Relaxed structures from a DFT study of these cases:
- Zn (P63/mmc)
- pseudomorphic Zn on Nb(100)

They can include metastable forms and reference structures, such as a clean host or a free molecule. Learned potentials proposed many of the starting structures, and made any amorphous part.

Whole layers (Nb10Zn), relaxed in r2SCAN+rVV10 with the first 2 atoms held:
11
Lattice="3.2937 0 0 0 3.2937 0 0 0 36.8" pbc="T T F"
Nb 0 0 2
Nb 1.647 1.647 3.647
Nb 0 0 5.248
Nb 1.647 1.647 6.946
Nb 0 0 8.581
Nb 1.644 1.644 10.236
Nb 3.284 3.284 11.857
Nb 1.632 1.632 13.559
Nb 3.276 3.276 15.178
Nb 1.627 1.627 16.722
Zn 3.274 3.274 18.194

Whole layers (Nb10Zn), relaxed in PBEsol with the first 2 atoms held:
11
Lattice="3.2714 0 0 0 3.2714 0 0 0 36.5509" pbc="T T F"
Nb 0 0 1.986
Nb 1.636 1.636 3.622
Nb 0.001 0.001 5.214
Nb 1.636 1.636 6.899
Nb 3.271 3.271 8.52
Nb 1.634 1.634 10.169
Nb 3.268 3.268 11.776
Nb 1.63 1.63 13.463
Nb 3.264 3.264 15.075
Nb 1.626 1.626 16.605
Zn 3.262 3.262 18.086

Whole layers (Nb10Zn), relaxed in rev-vdW-DF2 with the first 2 atoms held:
11
Lattice="3.2925 0 0 0 3.2925 0 0 0 36.7867" pbc="T T F"
Nb 0 0 1.999
Nb 1.646 1.646 3.646
Nb 0 0 5.251
Nb 1.647 1.647 6.944
Nb 0.002 0.002 8.576
Nb 1.649 1.649 10.237
Nb 0.004 0.004 11.853
Nb 1.65 1.65 13.548
Nb 0.003 0.003 15.174
Nb 1.647 1.647 16.71
Zn 0.001 0.001 18.229

Whole layers (Nb10Zn), relaxed in RPBE with the first 2 atoms held:
11
Lattice="3.3291 0 0 0 3.3291 0 0 0 37.1956" pbc="T T F"
Nb 0 0 2.022
Nb 1.665 1.665 3.686
Nb 3.328 3.328 5.305
Nb 1.663 1.663 7.018
Nb 0 0 8.668
Nb 1.665 1.665 10.344
Nb 0.001 0.001 11.98
Nb 1.665 1.665 13.697
Nb 0 0 15.337
Nb 1.664 1.664 16.887
Zn 3.328 3.328 18.436

Whole layers (Nb10Zn2), relaxed in r2SCAN+rVV10 with the first 2 atoms held:
12
Lattice="3.2937 0 0 0 3.2937 0 0 0 36.8" pbc="T T F"
Nb 0 0 2
Nb 1.647 1.647 3.647
Nb 3.292 3.292 5.25
Nb 1.641 1.641 6.945
Nb 3.283 3.283 8.581
Nb 1.633 1.633 10.233
Nb 3.276 3.276 11.86
Nb 1.625 1.625 13.542
Nb 3.269 3.269 15.166
Nb 1.619 1.619 16.677
Zn 3.264 3.264 18.295
Zn 1.617 1.617 19.485

Whole layers (Nb10Zn2), relaxed in PBEsol with the first 2 atoms held:
12
Lattice="3.2714 0 0 0 3.2714 0 0 0 36.5509" pbc="T T F"
Nb 0 0 1.986
Nb 1.636 1.636 3.622
Nb 3.27 3.27 5.214
Nb 1.63 1.63 6.897
Nb 3.261 3.261 8.519
Nb 1.621 1.621 10.164
Nb 3.253 3.253 11.778
Nb 1.612 1.612 13.446
Nb 3.245 3.245 15.062
Nb 1.605 1.605 16.566
Zn 3.241 3.241 18.169
Zn 1.605 1.605 19.377

Whole layers (Nb10Zn2), relaxed in rev-vdW-DF2 with the first 2 atoms held:
12
Lattice="3.2925 0 0 0 3.2925 0 0 0 36.7867" pbc="T T F"
Nb 0 0 1.999
Nb 1.646 1.646 3.646
Nb 3.29 3.29 5.251
Nb 1.641 1.641 6.944
Nb 3.284 3.284 8.575
Nb 1.634 1.634 10.231
Nb 3.277 3.277 11.855
Nb 1.626 1.626 13.532
Nb 3.268 3.268 15.163
Nb 1.618 1.618 16.676
Zn 3.264 3.264 18.274
Zn 1.618 1.618 19.553

Whole layers (Nb10Zn2), relaxed in RPBE with the first 2 atoms held:
12
Lattice="3.3291 0 0 0 3.3291 0 0 0 37.1956" pbc="T T F"
Nb 0 0 2.022
Nb 1.665 1.665 3.686
Nb 0 0 5.305
Nb 1.664 1.664 7.017
Nb 3.329 3.329 8.668
Nb 1.664 1.664 10.34
Nb 3.328 3.328 11.983
Nb 1.662 1.662 13.68
Nb 3.326 3.326 15.328
Nb 1.66 1.66 16.85
Zn 3.324 3.324 18.482
Zn 1.659 1.659 19.798

Whole layers (Nb10Zn3), relaxed in r2SCAN+rVV10 with the first 2 atoms held:
13
Lattice="3.2937 0 0 0 3.2937 0 0 0 36.8" pbc="T T F"
Nb 0 0 2
Nb 1.647 1.647 3.647
Nb 3.293 3.293 5.25
Nb 1.645 1.645 6.946
Nb 3.29 3.29 8.582
Nb 1.64 1.64 10.235
Nb 3.285 3.285 11.861
Nb 1.635 1.635 13.555
Nb 3.281 3.281 15.178
Nb 1.632 1.632 16.705
Zn 3.279 3.279 18.188
Zn 1.629 1.629 19.653
Zn 3.276 3.276 20.86

Whole layers (Nb10Zn3), relaxed in PBEsol with the first 2 atoms held:
13
Lattice="3.2714 0 0 0 3.2714 0 0 0 36.5509" pbc="T T F"
Nb 0 0 1.986
Nb 1.636 1.636 3.622
Nb 3.27 3.27 5.215
Nb 1.631 1.631 6.899
Nb 3.261 3.261 8.521
Nb 1.622 1.622 10.168
Nb 3.254 3.254 11.781
Nb 1.615 1.615 13.46
Nb 3.249 3.249 15.074
Nb 1.612 1.612 16.596
Zn 3.248 3.248 18.076
Zn 1.611 1.611 19.529
Zn 3.247 3.247 20.763

Whole layers (Nb10Zn3), relaxed in rev-vdW-DF2 with the first 2 atoms held:
13
Lattice="3.2925 0 0 0 3.2925 0 0 0 36.7867" pbc="T T F"
Nb 0 0 1.999
Nb 1.646 1.646 3.646
Nb 0 0 5.252
Nb 1.645 1.645 6.945
Nb 3.29 3.29 8.577
Nb 1.642 1.642 10.235
Nb 3.287 3.287 11.858
Nb 1.639 1.639 13.546
Nb 3.285 3.285 15.172
Nb 1.638 1.638 16.705
Zn 3.284 3.284 18.194
Zn 1.638 1.638 19.666
Zn 3.284 3.284 20.98

Whole layers (Nb10Zn3), relaxed in RPBE with the first 2 atoms held:
13
Lattice="3.3291 0 0 0 3.3291 0 0 0 37.1956" pbc="T T F"
Nb 0 0 2.022
Nb 1.665 1.665 3.686
Nb 0 0 5.306
Nb 1.665 1.665 7.019
Nb 0.001 0.001 8.669
Nb 1.666 1.666 10.342
Nb 0.002 0.002 11.985
Nb 1.667 1.667 13.692
Nb 0.003 0.003 15.336
Nb 1.668 1.668 16.878
Zn 0.003 0.003 18.395
Zn 1.668 1.668 19.907
Zn 0.003 0.003 21.263

Whole layers (Nb10Zn, net moment 1.5 μB), relaxed in r2SCAN+rVV10 with the first 2 atoms held:
11
Lattice="3.2937 0 0 0 3.2937 0 0 0 36.8" pbc="T T F"
Nb 0 0 2
Nb 1.647 1.647 3.647
Nb 3.292 3.292 5.242
Nb 1.642 1.642 6.951
Nb 3.285 3.285 8.577
Nb 1.635 1.635 10.208
Nb 3.28 3.28 11.891
Nb 1.632 1.632 13.496
Nb 3.278 3.278 15.114
Zn 1.631 1.631 16.53
Nb 3.278 3.278 17.919

Whole layers (Nb10Zn), relaxed in PBEsol with the first 2 atoms held:
11
Lattice="3.2714 0 0 0 3.2714 0 0 0 36.5509" pbc="T T F"
Nb 0 0 1.986
Nb 1.636 1.636 3.622
Nb 0 0 5.206
Nb 1.635 1.635 6.904
Nb 3.269 3.269 8.517
Nb 1.632 1.632 10.143
Nb 3.267 3.267 11.807
Nb 1.631 1.631 13.396
Nb 3.266 3.266 15.027
Zn 1.63 1.63 16.432
Nb 3.266 3.266 17.756

Whole layers (Nb10Zn), relaxed in rev-vdW-DF2 with the first 2 atoms held:
11
Lattice="3.2925 0 0 0 3.2925 0 0 0 36.7867" pbc="T T F"
Nb 0 0 1.999
Nb 1.646 1.646 3.646
Nb 0 0 5.242
Nb 1.646 1.646 6.949
Nb 3.291 3.291 8.573
Nb 1.644 1.644 10.21
Nb 3.29 3.29 11.884
Nb 1.643 1.643 13.485
Nb 3.289 3.289 15.124
Zn 1.643 1.643 16.547
Nb 3.289 3.289 17.885

Whole layers (Nb10Zn, net moment 0.3 μB), relaxed in RPBE with the first 2 atoms held:
11
Lattice="3.3291 0 0 0 3.3291 0 0 0 37.1956" pbc="T T F"
Nb 0 0 2.022
Nb 1.665 1.665 3.686
Nb 3.328 3.328 5.298
Nb 1.663 1.663 7.023
Nb 3.327 3.327 8.663
Nb 1.662 1.662 10.316
Nb 3.327 3.327 12.01
Nb 1.662 1.662 13.629
Nb 3.327 3.327 15.285
Zn 1.662 1.662 16.725
Nb 3.326 3.326 18.078
